Relaxed structures from a DFT study of an O vacancy in a stack of monoclinic ZrO2(010) between TiN(001) electrodes

They can include metastable forms and reference structures, such as a clean host or a free molecule. Learned potentials proposed many of the starting structures, and made any amorphous part.

A periodic cell (N60O111Ti60Zr56, net moment 1.6 μB), relaxed in r2SCAN:
287
Lattice="10.6607 0 0 3.6445 10.1684 0 0.1102 0.0105 29.9772" pbc="T T T"
Ti 9.655 1.48 0.015
Ti 5.626 2.384 0.028
N 5.915 4.422 0.048
Ti 3.835 4.853 0.049
N 12.399 5.25 0.041
Ti 10.316 5.721 0.033
N 8.269 6.106 -0.001
Ti 4.523 8.971 0.039
Ti 3.214 0.608 0.069
N 7.643 1.903 0.057
Ti 7.952 4.003 0.091
Ti 6.23 6.504 0.056
Ti 12.693 7.274 0.079
N 10.662 7.791 0.061
Ti 8.597 8.153 0.08
N 6.524 8.648 0.064
Ti 10.928 9.955 0.096
Ti 10.051 3.552 2.048
Ti 5.27 0.183 2.091
N 3.197 0.609 2.1
Ti 1.126 1.014 2.055
N 9.723 1.448 2.084
Ti 7.657 1.875 2.149
N 5.58 2.306 2.105
Ti 3.503 2.739 2.104
N 1.446 3.136 2.075
N 7.98 3.995 2.098
Ti 5.894 4.415 2.146
N 3.825 4.842 2.107
Ti 12.41 5.253 2.128
N 10.347 5.68 2.113
N 6.214 6.534 2.118
Ti 4.146 6.952 2.131
N 12.736 7.374 2.124
Ti 10.674 7.794 2.143
N 8.6 8.232 2.135
Ti 6.526 8.658 2.135
N 4.458 9.07 2.096
Ti 13.043 9.505 2.054
N 10.982 9.922 2.144
Ti 8.284 6.121 2.154
N 5.276 0.185 4.228
Ti 3.203 0.6 4.202
N 1.137 1.028 4.188
Ti 9.742 1.44 4.198
N 7.664 1.875 4.221
Ti 5.589 2.292 4.211
N 3.52 2.726 4.19
Ti 1.437 3.145 4.212
N 10.048 3.565 4.21
Ti 7.993 3.989 4.224
N 5.908 4.42 4.224
Ti 3.833 4.848 4.209
N 12.427 5.264 4.234
Ti 10.365 5.678 4.225
N 8.291 6.111 4.227
Ti 6.222 6.544 4.227
N 4.152 6.962 4.217
Ti 12.739 7.396 4.222
Ti 8.611 8.243 4.237
N 6.536 8.659 4.233
Ti 4.452 9.092 4.216
N 13.06 9.502 4.224
Ti 11.002 9.918 4.233
N 10.673 7.805 4.253
N 3.212 0.609 6.313
Ti 1.158 1.043 6.311
N 9.746 1.451 6.324
Ti 7.674 1.861 6.291
N 5.602 2.305 6.31
Ti 3.526 2.719 6.268
N 1.461 3.148 6.31
N 7.983 3.99 6.304
Ti 5.914 4.416 6.324
N 3.849 4.85 6.299
N 10.366 5.686 6.326
Ti 8.306 6.119 6.3
N 6.226 6.543 6.324
Ti 4.149 6.982 6.298
N 12.751 7.391 6.336
N 8.607 8.235 6.337
Ti 6.544 8.655 6.341
N 4.474 9.092 6.33
N 11 9.924 6.335
Ti 5.285 0.202 6.375
Ti 10.051 3.573 6.375
Ti 12.442 5.27 6.359
Ti 10.675 7.794 6.384
Ti 13.063 9.504 6.4
Ti 3.89 4.837 8.343
Ti 3.201 0.669 8.376
N 1.173 1.058 8.443
Ti 9.762 1.452 8.392
N 7.679 1.862 8.381
Ti 5.585 2.354 8.372
N 3.54 2.736 8.358
Ti 1.532 3.104 8.36
Ti 7.957 3.973 8.356
Ti 10.308 5.642 8.371
N 8.305 6.109 8.384
Ti 6.225 6.534 8.39
N 4.165 6.985 8.385
Ti 12.83 7.406 8.398
Ti 8.534 8.19 8.377
Ti 4.522 9.095 8.393
Ti 11.017 10.01 8.383
N 5.291 0.203 8.492
N 10.047 3.554 8.547
N 5.925 4.432 8.48
N 12.457 5.277 8.489
N 10.657 7.778 8.499
N 6.536 8.652 8.545
N 13.082 9.51 8.579
O 7.926 3.933 10.424
O 3.951 4.864 10.402
O 3.249 0.537 10.498
O 5.574 2.4 10.537
O 1.422 3.245 10.484
O 6.324 6.487 10.459
O 4.554 9.312 10.523
O 10.981 9.723 10.492
O 9.993 1.422 10.604
O 8.513 8.395 10.614
Zr 5.391 0.438 10.661
Zr 2.07 5.278 10.67
O 10.506 5.549 10.685
O 12.633 7.445 10.657
Zr 10.44 7.634 10.651
Zr 9.813 3.543 10.763
Zr 5.949 4.461 10.763
Zr 13.131 9.565 10.826
Zr 6.367 8.397 11.022
Zr 1.553 1.351 11.319
O 10.681 2.933 12.666
O 5.359 4.734 12.749
O 5.173 7.524 12.722
O 0.599 0.255 12.811
O 5.754 0.349 12.773
O 2.341 5.205 12.777
O 10.486 7.596 12.777
O 6.83 9.524 12.775
O 12.309 9.917 12.778
O 2.654 2.202 12.926
O 8.198 5.034 12.938
Zr 4.025 6.089 13.711
Zr 4.253 1.218 13.824
Zr 9.83 1.234 13.824
Zr 9.351 6.296 13.929
Zr 10.746 9.312 14.037
Zr 1.402 3.746 14.052
Zr 6.755 4.179 14.169
Zr 5.414 9.034 14.153
O 4.874 2.895 14.769
O 3.725 7.872 14.784
O 9.036 8.073 14.811
O 10.724 5.29 15.02
O 10.303 2.77 15.13
O 3.234 0.246 15.284
O 8.562 0.307 15.273
O 2.702 5.23 15.275
O 5.329 5.387 15.275
O 0.552 0.214 15.358
O 5.906 0.318 15.383
O 8.019 5.423 15.433
O 2.207 2.769 15.583
O 7.467 2.884 15.61
O 11.733 7.97 15.556
O 6.428 7.967 15.667
Zr 3.901 3.882 16.329
Zr 13.473 9.013 16.282
Zr 9.188 3.859 16.389
Zr 8.187 9.075 16.366
Zr 11.875 6.239 16.687
Zr 1.918 1.108 16.821
Zr 7.262 1.155 16.81
Zr 6.523 6.271 16.827
O 2.88 7.298 17.424
O 3.715 2.186 17.494
O 8.214 7.365 17.51
O 8.989 2.222 17.577
O 10.436 4.89 17.72
O 5.087 4.855 17.823
O 2.43 4.826 17.903
O 4.152 9.894 17.858
O 6.813 9.938 17.945
O 9.493 9.933 17.885
O 12.157 9.925 17.922
O 7.763 4.859 17.973
O 1.011 2.239 18.213
O 6.35 2.268 18.244
O 10.912 7.31 18.242
O 5.548 7.302 18.314
Zr 3.815 6.223 18.926
Zr 9.192 6.243 18.936
Zr 9.974 1.109 18.979
Zr 4.658 1.161 18.992
Zr 6.46 3.983 19.404
Zr 11.803 3.955 19.366
Zr 5.579 9.034 19.415
Zr 10.906 9.041 19.41
O 4.715 2.907 20.076
O 10.056 2.873 20.068
O 3.821 7.963 20.091
O 9.184 7.959 20.124
O 10.568 5.345 20.429
O 2.556 5.373 20.444
O 0.742 0.266 20.497
O 3.409 0.254 20.508
O 6.067 0.273 20.531
O 8.72 0.254 20.523
O 5.223 5.37 20.515
O 7.902 5.375 20.472
O 2.082 2.875 20.806
O 7.358 2.883 20.872
O 6.541 7.993 20.907
O 11.812 7.975 20.906
Zr 9.122 3.926 21.51
Zr 3.794 3.979 21.533
Zr 8.277 9.029 21.598
Zr 13.581 9.002 21.559
Zr 2.043 1.135 21.992
Zr 11.821 6.21 21.986
Zr 6.527 6.252 22.011
Zr 7.314 1.212 22.092
O 3.751 2.285 22.663
O 9.05 2.253 22.713
O 2.801 7.338 22.735
O 8.218 7.349 22.839
O 10.439 4.782 22.931
O 4.174 9.922 22.994
O 9.472 10.054 23.027
O 2.428 4.807 23.098
O 5.102 4.832 23.073
O 7.739 4.834 23.107
O 0.989 2.261 23.317
O 5.424 7.351 23.326
O 6.829 10.092 23.363
O 10.834 7.269 23.467
O 12.101 10.07 23.452
O 6.39 2.334 23.565
Zr 9.24 5.957 24.128
Zr 10.113 1.184 24.154
Zr 3.801 6.203 24.16
Zr 4.671 1.419 24.274
Zr 10.576 9.016 24.541
Zr 12.031 3.783 24.646
Zr 5.48 8.956 24.587
Zr 6.362 4.214 24.707
O 2.75 2.577 25.487
O 10.229 2.648 25.522
O 3.984 7.787 25.506
O 5.626 0.083 25.619
O 0.813 0.29 25.598
O 10.632 5.013 25.553
O 2.38 5.621 25.61
O 5.172 5.552 25.621
O 5.17 2.883 25.656
O 7.927 5.248 25.682
O 9.629 7.4 25.654
O 6.874 8.304 25.813
O 11.953 8.68 25.961
Zr 11.518 6.649 26.534
Zr 7.839 7.021 26.908
Zr 3.798 2.997 27.325
Zr 4.341 6.761 27.309
Zr 10.184 3.642 27.418
Zr 1.335 0.848 27.584
Zr 5.463 0.201 27.733
O 3.372 0.848 27.735
O 9.939 1.348 27.849
O 1.519 3.015 27.829
Zr 12.926 9.455 27.756
O 10.405 5.662 27.932
O 12.955 7.305 27.92
O 4.425 9.024 27.921
O 5.578 2.242 28.02
O 3.891 4.878 27.958
O 6.227 6.584 27.989
O 8.735 8.361 28.038
O 11.064 10.088 28.016
N 10.126 3.578 29.817
N 1.25 0.989 29.854
N 3.609 2.761 29.908
N 4.251 6.945 29.923
N 13.125 9.485 29.905
N 5.36 0.198 29.961
Ti 1.538 3.233 29.97

A periodic cell (N60O111Ti60Zr56, net moment 1.6 μB), relaxed in r2SCAN:
287
Lattice="10.6607 0 0 3.6445 10.1684 0 0.1102 0.0105 29.9772" pbc="T T T"
Ti 9.597 1.481 0.018
Ti 5.56 2.38 0.033
Ti 3.774 4.848 0.049
N 12.335 5.249 0.042
Ti 10.25 5.719 0.027
Ti 4.46 8.975 0.042
Ti 3.151 0.602 0.075
N 7.58 1.898 0.068
Ti 7.887 4.001 0.096
N 5.851 4.418 0.054
Ti 6.166 6.507 0.057
Ti 12.634 7.269 0.084
N 10.601 7.787 0.068
Ti 8.53 8.157 0.085
N 6.461 8.648 0.065
Ti 10.866 9.951 0.102
Ti 5.2 0.178 2.111
N 3.124 0.609 2.1
Ti 1.052 1.015 2.061
N 9.65 1.448 2.094
N 5.508 2.303 2.109
Ti 3.428 2.742 2.102
N 1.374 3.135 2.081
Ti 9.98 3.551 2.061
N 7.907 3.993 2.106
N 3.753 4.839 2.113
Ti 12.338 5.252 2.132
N 10.276 5.678 2.116
N 6.143 6.531 2.119
Ti 4.075 6.947 2.134
N 12.665 7.371 2.13
Ti 10.607 7.787 2.146
N 8.529 8.229 2.137
Ti 6.451 8.654 2.139
N 4.386 9.068 2.099
Ti 12.972 9.505 2.064
N 10.911 9.919 2.15
Ti 7.589 1.875 2.153
Ti 5.824 4.411 2.156
Ti 8.213 6.119 2.15
N 5.191 0.184 4.218
Ti 3.112 0.611 4.195
N 1.053 1.028 4.197
Ti 9.655 1.445 4.221
N 7.579 1.873 4.238
Ti 5.507 2.3 4.218
N 3.438 2.722 4.201
Ti 1.358 3.142 4.222
N 9.965 3.565 4.213
Ti 7.909 3.985 4.235
N 5.827 4.414 4.231
Ti 3.751 4.835 4.219
N 12.345 5.261 4.24
Ti 10.281 5.677 4.245
N 8.211 6.109 4.231
Ti 6.143 6.533 4.228
N 4.072 6.958 4.217
Ti 12.656 7.391 4.231
Ti 8.53 8.23 4.235
N 6.454 8.656 4.228
Ti 4.37 9.093 4.217
N 12.977 9.501 4.233
Ti 10.926 9.915 4.246
N 10.592 7.804 4.255
Ti 5.18 0.194 6.308
N 3.114 0.607 6.328
Ti 1.05 1.042 6.323
N 9.644 1.452 6.349
Ti 7.567 1.851 6.326
N 5.504 2.298 6.342
Ti 3.437 2.703 6.294
N 1.368 3.15 6.327
N 7.892 3.983 6.321
Ti 5.819 4.423 6.321
N 3.756 4.842 6.309
N 10.278 5.685 6.347
Ti 8.214 6.107 6.312
N 6.14 6.541 6.323
Ti 4.066 6.976 6.296
N 12.661 7.391 6.342
N 8.516 8.233 6.34
Ti 6.452 8.66 6.323
N 4.385 9.091 6.33
N 10.902 9.924 6.349
Ti 9.958 3.564 6.362
Ti 12.358 5.274 6.371
Ti 10.587 7.813 6.382
Ti 12.981 9.504 6.399
N 5.173 0.187 8.403
Ti 3.128 0.637 8.448
N 1.045 1.065 8.431
Ti 9.659 1.501 8.416
Ti 5.45 2.262 8.446
N 3.428 2.725 8.386
Ti 1.396 3.126 8.383
Ti 7.884 3.979 8.364
Ti 3.788 4.836 8.353
Ti 10.22 5.648 8.388
N 8.216 6.09 8.385
Ti 6.143 6.563 8.39
N 4.077 6.975 8.371
Ti 12.745 7.401 8.396
Ti 8.445 8.249 8.389
Ti 4.451 9.072 8.393
Ti 10.823 9.969 8.396
N 7.556 1.834 8.477
N 5.83 4.429 8.455
N 12.37 5.293 8.506
N 10.567 7.799 8.525
N 6.45 8.656 8.519
N 9.945 3.577 8.55
N 12.999 9.518 8.582
O 2.985 0.493 10.45
O 5.536 2.454 10.433
O 7.812 3.733 10.425
O 3.835 4.832 10.42
O 6.211 6.543 10.416
O 1.261 3.322 10.5
O 4.447 9.085 10.469
O 10.972 9.819 10.51
O 9.545 1.512 10.626
O 12.576 7.484 10.647
O 8.407 8.223 10.568
Zr 1.972 5.367 10.721
O 10.435 5.649 10.669
Zr 10.332 7.807 10.688
Zr 5.821 4.558 10.75
Zr 13.191 9.525 10.799
Zr 6.408 8.509 11.027
Zr 7.274 1.703 11.133
Zr 9.714 3.694 11.118
Zr 1.731 1.576 11.486
O 0.644 0.327 12.741
O 10.869 2.949 12.715
O 8.611 4.814 12.73
O 12.249 10.03 12.747
O 5.507 4.796 12.798
O 2.411 5.291 12.798
O 5.413 7.603 12.771
O 10.531 7.603 12.786
O 7.029 9.73 12.815
O 6.202 1.551 12.915
O 2.843 2.392 12.961
Zr 6.937 3.567 13.711
Zr 4.406 1.306 13.778
Zr 9.847 1.315 13.764
Zr 4.172 6.136 13.757
Zr 9.379 6.216 13.913
Zr 1.501 3.83 14.147
Zr 5.61 9.104 14.184
Zr 11.001 9.105 14.208
O 3.841 7.956 14.737
O 9.178 8.009 14.844
O 4.988 2.923 14.857
O 10.772 5.311 15.047
O 10.439 2.77 15.138
O 6.118 0.219 15.292
O 8.796 0.228 15.294
O 3.445 0.297 15.325
O 2.733 5.255 15.287
O 8.037 5.315 15.271
O 0.789 0.221 15.386
O 7.705 2.692 15.436
O 5.241 5.501 15.377
O 2.33 2.796 15.613
O 11.901 7.925 15.557
O 6.56 7.984 15.638
Zr 4.01 3.931 16.343
Zr 9.242 3.865 16.325
Zr 13.699 9.026 16.309
Zr 8.319 9.063 16.353
Zr 6.615 6.212 16.737
Zr 11.984 6.202 16.739
Zr 2.076 1.128 16.833
Zr 7.416 1.132 16.791
O 2.995 7.288 17.433
O 3.829 2.213 17.535
O 8.327 7.321 17.461
O 9.087 2.226 17.564
O 10.529 4.863 17.709
O 9.618 9.926 17.848
O 2.526 4.832 17.918
O 5.201 4.825 17.863
O 7.856 4.824 17.901
O 4.281 9.889 17.872
O 12.286 9.911 17.923
O 6.949 9.927 17.955
O 1.111 2.232 18.223
O 6.469 2.252 18.206
O 11.011 7.298 18.233
O 5.663 7.288 18.273
Zr 3.938 6.217 18.93
Zr 9.274 6.224 18.899
Zr 10.079 1.114 18.973
Zr 4.774 1.152 18.979
Zr 11.89 3.944 19.371
Zr 6.559 3.968 19.38
Zr 5.694 9.014 19.395
Zr 11.013 9.033 19.398
O 4.837 2.882 20.092
O 10.15 2.861 20.077
O 3.937 7.943 20.09
O 9.274 7.945 20.093
O 10.65 5.335 20.428
O 2.646 5.364 20.446
O 7.985 5.353 20.431
O 0.844 0.247 20.488
O 3.512 0.242 20.513
O 6.175 0.249 20.515
O 8.823 0.242 20.523
O 5.317 5.353 20.516
O 2.174 2.859 20.8
O 7.454 2.863 20.86
O 6.637 7.972 20.895
O 11.902 7.963 20.893
Zr 9.198 3.916 21.502
Zr 3.876 3.962 21.521
Zr 13.682 8.985 21.54
Zr 8.372 9.004 21.567
Zr 2.121 1.118 21.991
Zr 6.594 6.238 22.006
Zr 11.893 6.203 21.981
Zr 7.401 1.201 22.085
O 9.124 2.243 22.708
O 3.813 2.279 22.668
O 2.867 7.332 22.729
O 8.293 7.335 22.827
O 10.499 4.775 22.94
O 4.245 9.903 22.988
O 9.538 10.047 23.011
O 2.489 4.799 23.092
O 5.159 4.82 23.07
O 7.792 4.824 23.098
O 1.05 2.247 23.306
O 5.491 7.333 23.321
O 6.895 10.085 23.381
O 10.894 7.254 23.474
O 12.157 10.065 23.471
O 6.461 2.319 23.561
Zr 10.176 1.16 24.145
Zr 9.279 5.946 24.127
Zr 4.743 1.391 24.25
Zr 3.852 6.192 24.155
Zr 10.617 8.999 24.533
Zr 12.056 3.794 24.619
Zr 5.559 8.932 24.594
Zr 6.393 4.188 24.706
O 2.746 2.621 25.503
O 10.256 2.624 25.516
O 4.036 7.78 25.496
O 5.646 0.051 25.615
O 0.886 0.28 25.586
O 5.19 2.851 25.643
O 10.657 4.991 25.563
O 5.188 5.513 25.628
O 2.396 5.654 25.599
O 7.966 5.197 25.687
O 9.651 7.383 25.655
O 6.929 8.214 25.805
O 11.972 8.671 25.971
Zr 11.518 6.64 26.539
Zr 7.868 6.946 26.951
Zr 3.78 2.998 27.312
Zr 4.319 6.757 27.299
Zr 10.148 3.64 27.392
Zr 1.292 0.855 27.575
Zr 5.414 0.185 27.718
O 3.329 0.848 27.726
O 9.889 1.343 27.839
O 1.468 3.018 27.835
Zr 12.88 9.455 27.778
O 10.324 5.672 27.915
O 12.927 7.3 27.934
O 4.376 9.031 27.922
O 5.538 2.228 28.027
O 3.851 4.876 27.957
O 6.198 6.586 27.988
O 8.696 8.357 28.045
O 11.01 10.075 28.024
N 10.061 3.578 29.818
N 1.19 0.991 29.86
N 3.548 2.759 29.911
N 4.194 6.944 29.93
N 13.065 9.486 29.92
N 5.298 0.196 29.964
Ti 1.475 3.231 29.971
N 8.315 6.115 29.971

A periodic cell (N60O111Ti60Zr56, net moment 1.4 μB), relaxed in HSE06:
287
Lattice="10.6607 0 0 3.6445 10.1684 0 0.1102 0.0105 29.9772" pbc="T T T"
Ti 5.615 2.388 0.045
Ti 1.422 3.238 0.031
N 8.261 6.088 0.024
Ti 3.219 0.619 0.116
Ti 9.639 1.476 0.054
N 7.635 1.887 0.083
Ti 7.947 3.996 0.135
N 5.909 4.413 0.067
Ti 3.835 4.833 0.074
N 12.393 5.23 0.071
Ti 10.303 5.694 0.064
Ti 6.223 6.469 0.077
Ti 12.664 7.238 0.117
N 10.648 7.776 0.077
Ti 8.598 8.108 0.101
N 6.503 8.632 0.092
Ti 4.535 8.929 0.065
Ti 10.886 9.958 0.124
Ti 10.043 3.516 2.044
Ti 13.028 9.513 2.046
Ti 5.27 0.178 2.09
N 3.19 0.595 2.118
Ti 1.111 0.993 2.092
N 9.709 1.434 2.104
N 5.571 2.296 2.113
Ti 3.499 2.729 2.138
N 1.439 3.12 2.094
N 7.971 3.982 2.118
N 3.814 4.831 2.12
N 10.338 5.665 2.127
N 6.206 6.517 2.125
N 12.724 7.365 2.137
N 8.591 8.219 2.14
Ti 6.521 8.643 2.15
N 4.446 9.056 2.103
Ti 7.642 1.858 2.177
Ti 5.882 4.4 2.166
Ti 12.403 5.243 2.155
Ti 8.27 6.109 2.182
Ti 4.14 6.938 2.161
Ti 10.665 7.785 2.156
N 10.973 9.905 2.161
N 5.266 0.176 4.23
Ti 3.188 0.574 4.196
N 1.13 1.014 4.187
Ti 9.74 1.415 4.198
N 7.654 1.866 4.227
Ti 5.575 2.276 4.217
N 3.509 2.718 4.196
Ti 1.417 3.13 4.229
N 10.04 3.553 4.219
Ti 7.998 3.981 4.221
N 5.898 4.41 4.227
Ti 3.821 4.843 4.213
N 12.421 5.252 4.24
Ti 10.36 5.671 4.227
N 8.281 6.098 4.236
Ti 6.221 6.546 4.231
N 4.145 6.948 4.223
Ti 12.723 7.402 4.213
Ti 8.612 8.229 4.238
N 6.527 8.645 4.233
Ti 4.432 9.087 4.235
N 13.05 9.49 4.228
Ti 10.998 9.898 4.235
N 10.665 7.792 4.26
Ti 3.532 2.713 6.244
N 3.204 0.599 6.307
Ti 1.148 1.041 6.281
N 9.739 1.442 6.317
Ti 7.658 1.858 6.27
N 5.595 2.297 6.301
N 1.453 3.139 6.306
N 7.973 3.982 6.297
Ti 5.915 4.402 6.325
N 3.843 4.838 6.294
N 10.357 5.678 6.311
Ti 8.305 6.103 6.282
N 6.218 6.533 6.318
Ti 4.133 6.965 6.275
N 12.739 7.379 6.325
N 8.603 8.224 6.328
Ti 6.554 8.632 6.342
N 4.461 9.084 6.324
N 10.991 9.912 6.324
Ti 5.295 0.203 6.378
Ti 10.031 3.591 6.397
Ti 12.432 5.269 6.35
Ti 10.654 7.766 6.389
Ti 13.024 9.48 6.43
N 3.532 2.727 8.336
Ti 1.528 3.071 8.33
Ti 7.945 3.961 8.345
Ti 3.887 4.819 8.324
Ti 3.187 0.673 8.354
N 1.166 1.045 8.414
Ti 9.769 1.441 8.364
N 7.674 1.848 8.363
Ti 5.564 2.355 8.352
Ti 10.299 5.618 8.356
N 8.3 6.103 8.369
Ti 6.203 6.518 8.371
N 4.148 6.981 8.363
Ti 12.848 7.408 8.38
Ti 8.495 8.172 8.355
Ti 4.534 9.107 8.365
Ti 11.003 10.031 8.364
N 5.276 0.196 8.48
N 10.041 3.535 8.536
N 5.915 4.426 8.471
N 12.45 5.27 8.478
N 10.645 7.771 8.484
N 6.523 8.645 8.53
N 13.074 9.508 8.564
O 7.928 3.935 10.425
O 3.941 4.852 10.376
O 6.294 6.487 10.435
O 3.235 0.534 10.483
O 5.569 2.388 10.507
O 1.427 3.239 10.457
O 4.537 9.302 10.519
O 10.959 9.705 10.473
Zr 5.379 0.431 10.636
O 10.001 1.414 10.59
Zr 2.069 5.274 10.65
O 12.605 7.433 10.63
Zr 10.417 7.616 10.617
O 8.5 8.392 10.583
Zr 9.822 3.527 10.719
Zr 5.942 4.451 10.729
O 10.51 5.536 10.665
Zr 13.106 9.563 10.763
Zr 6.346 8.394 11.011
Zr 1.557 1.364 11.341
O 10.73 2.918 12.64
O 5.4 4.737 12.738
O 5.163 7.523 12.723
O 0.639 0.277 12.838
O 5.741 0.358 12.762
O 2.371 5.196 12.762
O 10.461 7.619 12.757
O 6.826 9.495 12.76
O 12.325 9.937 12.763
O 2.688 2.197 12.917
O 8.222 5.075 12.969
Zr 4.057 6.078 13.71
Zr 4.267 1.23 13.832
Zr 9.848 1.23 13.818
Zr 9.379 6.316 13.949
Zr 1.417 3.754 14.046
Zr 10.757 9.332 14.013
Zr 6.793 4.197 14.162
Zr 5.429 9.029 14.15
O 4.881 2.896 14.774
O 3.769 7.862 14.806
O 9.093 8.08 14.843
O 10.764 5.302 15.007
O 10.301 2.79 15.102
O 3.255 0.246 15.282
O 8.58 0.309 15.264
O 2.734 5.22 15.265
O 5.363 5.383 15.267
O 0.571 0.207 15.367
O 5.935 0.32 15.375
O 8.053 5.423 15.449
O 11.78 7.972 15.543
O 2.219 2.771 15.572
O 7.483 2.903 15.621
O 6.475 7.967 15.653
Zr 3.915 3.881 16.323
Zr 13.488 9.011 16.274
Zr 9.203 3.856 16.391
Zr 8.204 9.08 16.365
Zr 11.894 6.256 16.689
Zr 1.935 1.119 16.82
Zr 7.28 1.17 16.803
Zr 6.544 6.282 16.825
O 2.878 7.314 17.439
O 3.717 2.201 17.501
O 8.212 7.383 17.526
O 8.999 2.23 17.579
O 10.443 4.91 17.712
O 5.094 4.87 17.815
O 2.435 4.849 17.899
O 4.167 9.917 17.865
O 12.168 9.948 17.923
O 6.827 9.958 17.943
O 9.503 9.957 17.881
O 7.769 4.88 17.981
O 1.016 2.254 18.201
O 6.355 2.28 18.234
O 10.906 7.327 18.221
O 5.546 7.316 18.291
Zr 3.834 6.229 18.916
Zr 9.208 6.255 18.928
Zr 9.998 1.126 18.976
Zr 4.679 1.179 18.988
Zr 6.474 3.986 19.405
Zr 11.817 3.964 19.363
Zr 5.601 9.042 19.404
Zr 10.923 9.051 19.4
O 4.745 2.91 20.091
O 10.087 2.882 20.073
O 3.867 7.96 20.096
O 9.222 7.963 20.129
O 2.574 5.378 20.437
O 10.588 5.351 20.418
O 0.776 0.262 20.492
O 3.438 0.261 20.511
O 6.099 0.269 20.527
O 8.758 0.254 20.531
O 5.242 5.367 20.508
O 7.92 5.376 20.47
O 2.109 2.885 20.794
O 7.394 2.883 20.854
O 6.577 7.999 20.881
O 11.858 7.982 20.872
Zr 9.133 3.939 21.502
Zr 3.798 3.989 21.527
Zr 13.62 9 21.532
Zr 8.3 9.033 21.579
Zr 2.061 1.161 21.997
Zr 11.825 6.244 21.982
Zr 6.536 6.273 22.002
Zr 7.349 1.226 22.092
O 3.743 2.315 22.68
O 9.063 2.275 22.711
O 2.786 7.374 22.743
O 8.203 7.367 22.827
O 10.428 4.827 22.919
O 4.172 9.952 22.99
O 9.487 10.067 23.024
O 2.426 4.848 23.082
O 5.094 4.862 23.068
O 7.731 4.857 23.095
O 1 2.285 23.32
O 5.415 7.367 23.314
O 10.81 7.308 23.446
O 6.832 10.122 23.361
O 6.392 2.354 23.527
O 12.092 10.136 23.519
Zr 9.227 5.988 24.119
Zr 10.134 1.22 24.163
Zr 4.723 1.401 24.235
Zr 3.796 6.23 24.157
Zr 12.012 3.837 24.631
Zr 5.46 8.981 24.569
Zr 10.598 9.032 24.562
Zr 6.327 4.23 24.686
O 2.701 2.711 25.533
O 10.241 2.659 25.541
O 4.019 7.785 25.519
O 5.646 0.092 25.625
O 0.832 0.305 25.603
O 5.164 2.859 25.626
O 10.6 5.033 25.551
O 7.864 5.324 25.636
O 5.117 5.522 25.622
O 2.339 5.683 25.581
O 9.62 7.408 25.658
O 6.865 8.37 25.795
O 11.936 8.666 25.997
Zr 11.494 6.649 26.551
Zr 7.788 7.075 26.869
Zr 3.784 2.995 27.319
Zr 4.315 6.747 27.325
Zr 10.216 3.626 27.453
Zr 1.323 0.824 27.621
O 3.355 0.862 27.726
Zr 5.446 0.197 27.755
Zr 12.898 9.443 27.826
O 9.945 1.317 27.872
O 1.519 2.972 27.899
O 12.945 7.297 27.941
O 5.551 2.231 28.037
O 3.875 4.866 27.979
O 10.447 5.622 27.962
O 6.209 6.601 27.985
O 4.398 9.018 27.954
O 11.037 10.07 28.044
O 8.692 8.357 28.057
N 10.121 3.557 29.837
N 1.246 0.952 29.888
N 3.599 2.745 29.95
N 4.242 6.936 29.946
N 13.105 9.471 29.936
N 5.336 0.191 29.972
